Relaxed crystal structures

PrPd2H2 (P6/mmm), relaxed in r2SCAN:
{"group": "P6/mmm", "cell": {"a": 4.691, "c": 3.599}, "sites": [["Pr", "1a", 0, 0, 0], ["Pd", "2d", "1/3", "2/3", 0.5], ["H", "2c", "1/3", "2/3", 0]]}

BaPdH2 (P4/mmm), relaxed in r2SCAN:
{"group": "P4/mmm", "cell": {"a": 3.853, "c": 4.154}, "sites": [["Ba", "1d", 0.5, 0.5, 0.5], ["Pd", "1a", 0, 0, 0], ["H", "2f", 0, 0.5, 0]]}

BaPdH (Cmcm), relaxed in r2SCAN:
{"group": "Cmcm", "cell": {"a": 3.796, "b": 11.732, "c": 5.489}, "sites": [["Ba", "4c", 0, 0.1331, 0.25], ["Pd", "4c", 0, 0.4069, 0.25], ["H", "4c", 0, 0.8959, 0.25]]}

BaPdH (Cmcm), relaxed in r2SCAN:
{"group": "Cmcm", "cell": {"a": 4.509, "b": 13.472, "c": 4.635}, "sites": [["Ba", "4c", 0, 0.1455, 0.25], ["Pd", "4c", 0, 0.4642, 0.25], ["H", "4c", 0, 0.7557, 0.25]]}

BaPdH (P21/c), relaxed in r2SCAN:
{"group": "P2_1/c", "cell": {"a": 4.591, "b": 7.263, "c": 8.178, "beta": 92.57}, "sites": [["Ba", "4e", 0.222, 0.1722, 0.3029], ["Pd", "4e", 0.322, 0.6441, 0.4687], ["H", "4e", 0.1295, 0.6576, 0.9321]]}

Ba2PdH2 (I4/mmm), relaxed in PBEsol:
{"group": "I4/mmm", "cell": {"a": 3.986, "c": 14.102}, "sites": [["Pd", "2a", 0, 0, 0], ["Ba", "4e", 0, 0, 0.3747], ["H", "4e", 0, 0, 0.1224]]}

Ba2Pd2H (Amm2), relaxed in PBEsol:
{"group": "Amm2", "cell": {"a": 5.164, "b": 3.857, "c": 11.517}, "sites": [["Ba", "2a", 0, 0, 0.137], ["Ba", "2b", 0.5, 0, 0.863], ["Pd", "2a", 0, 0, 0.4167], ["Pd", "2b", 0.5, 0, 0.5767], ["H", "2a", 0, 0, 0.9024]]}

Ba2Pd2H (Amm2), relaxed in r2SCAN:
{"group": "Amm2", "cell": {"a": 5.223, "b": 3.989, "c": 11.706}, "sites": [["Ba", "2a", 0, 0, 0.137], ["Ba", "2b", 0.5, 0, 0.8686], ["Pd", "2a", 0, 0, 0.4158], ["Pd", "2b", 0.5, 0, 0.5818], ["H", "2a", 0, 0, 0.9031]]}

SrPdH (Cmcm), relaxed in r2SCAN:
{"group": "Cmcm", "cell": {"a": 3.779, "b": 11.297, "c": 5.115}, "sites": [["Sr", "4c", 0, 0.1347, 0.25], ["Pd", "4c", 0, 0.4127, 0.25], ["H", "4c", 0, 0.9019, 0.25]]}

Ba2PdH (R-3m), relaxed in PBEsol:
{"group": "R-3m", "cell": {"a": 4.354, "c": 20.788}, "sites": [["Pd", "3a", 0, 0, 0], ["H", "3b", 0, 0, 0.5], ["Ba", "6c", 0, 0, 0.2465]]}

Ba2PdH (I41/amd), relaxed in r2SCAN:
{"group": "I4_1/amd", "origin": 2, "cell": {"a": 6.25, "c": 12.396}, "sites": [["Ba", "8e", 0, 0.25, 0.1328], ["Pd", "4a", 0, 0.75, 0.125], ["H", "4b", 0, 0.25, 0.375]]}

Ba5Pd3H2 (C2/m), relaxed in r2SCAN:
{"group": "C2/m", "cell": {"a": 14.049, "b": 6.311, "c": 9.972, "beta": 135.33}, "sites": [["Pd", "2a", 0, 0, 0], ["Pd", "4i", 0.1923, 0, 0.7862], ["H", "4i", 0.3949, 0, 0.6047], ["Ba", "2b", 0, 0.5, 0], ["Ba", "4i", 0.6897, 0, 0.7936], ["Ba", "4i", 0.8928, 0, 0.5987]]}

Ba5Pd2H3 (C2/m), relaxed in r2SCAN:
{"group": "C2/m", "cell": {"a": 13.794, "b": 6.212, "c": 9.778, "beta": 135.25}, "sites": [["H", "2a", 0, 0, 0], ["H", "4i", 0.2125, 0, 0.8094], ["Pd", "4i", 0.4077, 0, 0.6069], ["Ba", "2b", 0, 0.5, 0], ["Ba", "4i", 0.7151, 0, 0.8139], ["Ba", "4i", 0.9027, 0, 0.5919]]}

Ba2PdH (P4/mmm), relaxed in r2SCAN:
{"group": "P4/mmm", "cell": {"a": 3.984, "c": 15.792}, "sites": [["Pd", "1a", 0, 0, 0], ["Pd", "1d", 0.5, 0.5, 0.5], ["Ba", "2h", 0.5, 0.5, 0.1217], ["Ba", "2g", 0, 0, 0.3839], ["H", "2g", 0, 0, 0.1067]]}

Ba2PdH (Fd-3m), relaxed in r2SCAN:
{"group": "Fd-3m", "origin": 2, "cell": {"a": 12.48}, "sites": [["Pd", "16c", 0, 0, 0], ["H", "16d", 0.5, 0.5, 0.5], ["Ba", "32e", 0.2518, 0.2518, 0.2518]]}
